Relaxed crystal structures

Pd2Se3 (Pmmn), relaxed in vdW-DF3-opt2:
{"group": "Pmmn", "origin": 2, "cell": {"a": 5.936, "b": 5.969, "c": 6.638}, "sites": [["Pd", "4c", 0, 0, 0], ["Se", "2a", 0.25, 0.25, 0.2087], ["Se", "4e", 0.25, 0.0474, 0.7087]]}

Ca4S3 (R-3m), relaxed in vdW-DF3-opt2:
{"group": "R-3m", "cell": {"a": 3.965, "c": 38.999}, "sites": [["Ca", "6c", 0, 0, 0.1258], ["Ca", "6c", 0, 0, 0.375], ["S", "3a", 0, 0, 0], ["S", "6c", 0, 0, 0.2491]]}

Ta5Se2 (I4/mmm), relaxed in vdW-DF3-opt2:
{"group": "I4/mmm", "cell": {"a": 3.354, "c": 23.249}, "sites": [["Ta", "2a", 0, 0, 0], ["Ta", "4e", 0, 0, 0.1384], ["Ta", "4e", 0, 0, 0.4315], ["Se", "4e", 0, 0, 0.3079]]}

TiTe2 (P-3m1), relaxed in vdW-DF3-opt2:
{"group": "P-3m1", "cell": {"a": 3.742, "c": 6.506}, "sites": [["Ti", "1a", 0, 0, 0], ["Te", "2d", "1/3", "2/3", 0.2647]]}

PtTe2 (P-3m1), relaxed in vdW-DF3-opt2:
{"group": "P-3m1", "cell": {"a": 4.068, "c": 5.226}, "sites": [["Pt", "1a", 0, 0, 0], ["Te", "2d", "1/3", "2/3", 0.2617]]}

NbTe2 (C2/m), relaxed in vdW-DF3-opt2:
{"group": "C2/m", "cell": {"a": 14.663, "b": 3.639, "c": 9.363, "beta": 110.26}, "sites": [["Nb", "2a", 0, 0, 0], ["Nb", "4i", 0.3628, 0, 0.7118], ["Te", "4i", 0.0019, 0, 0.3093], ["Te", "4i", 0.2969, 0, 0.3805], ["Te", "4i", 0.3498, 0, 0.9904]]}

Ca4S3 (Pm-3m), relaxed in vdW-DF3-opt2:
{"group": "Pm-3m", "cell": {"a": 5.625}, "sites": [["Ca", "1b", 0.5, 0.5, 0.5], ["Ca", "3d", 0.5, 0, 0], ["S", "3c", 0, 0.5, 0.5]]}
